Relaxed structures: Fm-3m Cu(110) on Fm-3m Tl2PtCl6(110)

8 cells of Cu(110) on 1 of Tl2PtCl6(110), with [001] along [1-10]; the film is strained by −3.9% and −3.9% in the plane and +4.2% along its normal. The learned potential PET-MAD placed the film on the substrate, for up to three pairs of terminations. DFT then relaxed up to 6 Å on each side of the interface, with the rest of the substrate held and the rest of the film rigid, and the same atoms of each slab alone.

The interface (Cl36Cu80Pt6Tl12), relaxed in r2SCAN+rVV10:
134
Lattice="6.8572 0 0 0 9.6976 0 0 0 48" pbc="T T F"
Cl 1.765 4.833 7.071
Cl 5.082 4.837 7.066
Cl 3.429 2.512 8.725
Pt 3.426 4.846 8.695
Cl 3.422 7.182 8.704
Tl 0.007 2.535 8.774
Tl 0.001 7.185 8.751
Cl 1.784 4.849 10.37
Cl 5.069 4.851 10.368
Cl 1.653 0.001 10.545
Cl 5.2 9.696 10.549
Pt 0 0 12.194
Cl 6.855 2.333 12.193
Tl 3.427 2.435 12.184
Tl 3.433 7.269 12.179
Cl 0.001 7.366 12.195
Cl 1.646 0 13.846
Cl 5.212 0 13.846
Cl 1.783 4.849 13.983
Cl 5.074 4.849 13.983
Tl 0 2.424 15.629
Cl 3.429 2.521 15.629
Pt 3.429 4.849 15.629
Cl 3.429 7.176 15.629
Tl 0 7.273 15.629
Cl 1.783 4.849 17.274
Cl 5.074 4.849 17.274
Cl 1.646 0 17.412
Cl 5.212 0 17.412
Pt 0 0 19.057
Cl 0 2.327 19.057
Tl 3.429 2.424 19.057
Tl 3.429 7.273 19.057
Cl 0 7.37 19.057
Cl 1.646 0 20.703
Cl 5.212 0 20.703
Cl 1.783 4.849 20.84
Cl 5.074 4.849 20.84
Tl 6.855 2.421 22.305
Tl 6.854 7.276 22.306
Cl 3.426 2.502 22.505
Pt 3.426 4.848 22.523
Cl 3.427 7.194 22.506
Cl 1.766 4.849 24.223
Cl 5.082 4.849 24.225
Cl 1.624 9.695 24.193
Cl 5.208 9.695 24.19
Tl 3.42 2.383 25.591
Tl 3.421 7.322 25.597
Pt 6.843 0.007 25.787
Cl 1.7 0.018 27.347
Cl 5.124 0.018 27.345
Cl 6.832 3.172 27.609
Cl 6.832 6.55 27.601
Cu 1.591 3.653 29.23
Cu 5.213 3.653 29.229
Cu 1.59 6.106 29.23
Cu 5.214 6.106 29.229
Cu 1.639 1.243 29.351
Cu 5.165 1.243 29.35
Cu 1.639 8.515 29.358
Cu 5.165 8.515 29.357
Cu 3.403 4.88 30.377
Cu 3.402 2.479 30.493
Cu 3.402 7.28 30.495
Cu 3.402 0.033 30.605
Cu 6.83 0.032 30.712
Cu 6.83 2.452 30.708
Cu 6.83 4.88 30.679
Cu 6.83 7.308 30.709
Cu 1.73 1.255 31.898
Cu 5.073 1.255 31.899
Cu 1.748 3.679 31.855
Cu 5.056 3.679 31.855
Cu 1.747 6.082 31.855
Cu 5.056 6.082 31.856
Cu 1.73 8.507 31.9
Cu 5.073 8.507 31.9
Cu 3.401 0.032 33.234
Cu 6.83 0.032 33.228
Cu 3.401 2.467 33.227
Cu 6.83 2.468 33.209
Cu 3.401 4.881 33.213
Cu 6.831 4.881 33.19
Cu 3.402 7.294 33.228
Cu 6.83 7.294 33.21
Cu 1.684 1.247 34.54
Cu 5.119 1.247 34.54
Cu 1.682 3.672 34.539
Cu 5.121 3.672 34.539
Cu 1.682 6.09 34.539
Cu 5.121 6.09 34.539
Cu 1.684 8.515 34.54
Cu 5.119 8.515 34.54
Cu 3.402 0.032 35.859
Cu 6.83 0.032 35.859
Cu 3.402 2.457 35.859
Cu 6.83 2.457 35.859
Cu 3.402 4.881 35.859
Cu 6.83 4.881 35.859
Cu 3.402 7.306 35.859
Cu 6.83 7.306 35.859
Cu 1.689 1.245 37.151
Cu 5.117 1.245 37.151
Cu 1.689 3.67 37.151
Cu 5.117 3.67 37.151
Cu 1.689 6.094 37.151
Cu 5.117 6.094 37.151
Cu 1.689 8.518 37.151
Cu 5.117 8.518 37.151
Cu 3.4 0.034 38.44
Cu 6.828 0.034 38.44
Cu 3.4 2.458 38.44
Cu 6.828 2.458 38.44
Cu 3.4 4.882 38.44
Cu 6.828 4.882 38.44
Cu 3.4 7.307 38.44
Cu 6.828 7.307 38.44
Cu 1.685 1.244 39.768
Cu 5.114 1.244 39.768
Cu 1.685 3.668 39.768
Cu 5.114 3.668 39.768
Cu 1.685 6.093 39.768
Cu 5.114 6.093 39.768
Cu 1.685 8.517 39.768
Cu 5.114 8.517 39.768
Cu 3.398 0.03 40.986
Cu 6.827 0.03 40.986
Cu 3.398 2.455 40.986
Cu 6.827 2.455 40.986
Cu 3.398 4.879 40.986
Cu 6.827 4.879 40.986
Cu 3.398 7.304 40.986
Cu 6.827 7.304 40.986

The strained slab of Fm-3m Cu(110) alone (Cu80), relaxed in r2SCAN+rVV10:
80
Lattice="6.8572 0 0 0 9.6976 0 0 0 25.6" pbc="T T F"
Cu 1.687 1.247 6.934
Cu 5.115 1.247 6.934
Cu 1.687 3.671 6.934
Cu 5.115 3.671 6.934
Cu 1.687 6.096 6.934
Cu 5.115 6.096 6.934
Cu 1.687 8.52 6.934
Cu 5.115 8.52 6.934
Cu 3.401 0.035 8.169
Cu 6.83 0.035 8.169
Cu 3.401 2.459 8.169
Cu 6.83 2.459 8.169
Cu 3.401 4.883 8.169
Cu 6.83 4.883 8.169
Cu 3.401 7.308 8.169
Cu 6.83 7.308 8.169
Cu 1.687 1.247 9.496
Cu 5.115 1.247 9.496
Cu 1.687 3.671 9.496
Cu 5.115 3.671 9.496
Cu 1.687 6.096 9.496
Cu 5.115 6.096 9.496
Cu 1.687 8.52 9.496
Cu 5.115 8.52 9.496
Cu 3.401 0.035 10.799
Cu 6.83 0.035 10.799
Cu 3.401 2.459 10.799
Cu 6.83 2.459 10.799
Cu 3.401 4.883 10.799
Cu 6.83 4.883 10.799
Cu 3.401 7.308 10.799
Cu 6.83 7.308 10.799
Cu 1.687 1.247 12.145
Cu 5.115 1.247 12.145
Cu 1.687 3.671 12.145
Cu 5.115 3.671 12.145
Cu 1.687 6.096 12.145
Cu 5.115 6.096 12.145
Cu 1.687 8.52 12.145
Cu 5.115 8.52 12.145
Cu 3.401 0.035 13.451
Cu 6.83 0.035 13.451
Cu 3.401 2.459 13.451
Cu 6.83 2.459 13.451
Cu 3.401 4.884 13.451
Cu 6.83 4.884 13.451
Cu 3.401 7.308 13.451
Cu 6.83 7.308 13.451
Cu 1.688 1.248 14.743
Cu 5.117 1.248 14.743
Cu 1.688 3.672 14.743
Cu 5.117 3.672 14.743
Cu 1.688 6.096 14.743
Cu 5.117 6.096 14.743
Cu 1.688 8.521 14.743
Cu 5.117 8.521 14.743
Cu 3.399 0.036 16.032
Cu 6.827 0.036 16.032
Cu 3.399 2.46 16.032
Cu 6.827 2.46 16.032
Cu 3.399 4.885 16.032
Cu 6.827 4.885 16.032
Cu 3.399 7.309 16.032
Cu 6.827 7.309 16.032
Cu 1.684 1.246 17.36
Cu 5.113 1.246 17.36
Cu 1.684 3.671 17.36
Cu 5.113 3.671 17.36
Cu 1.684 6.095 17.36
Cu 5.113 6.095 17.36
Cu 1.684 8.52 17.36
Cu 5.113 8.52 17.36
Cu 3.398 0.033 18.578
Cu 6.826 0.033 18.578
Cu 3.398 2.457 18.578
Cu 6.826 2.457 18.578
Cu 3.398 4.882 18.578
Cu 6.826 4.882 18.578
Cu 3.398 7.306 18.578
Cu 6.826 7.306 18.578
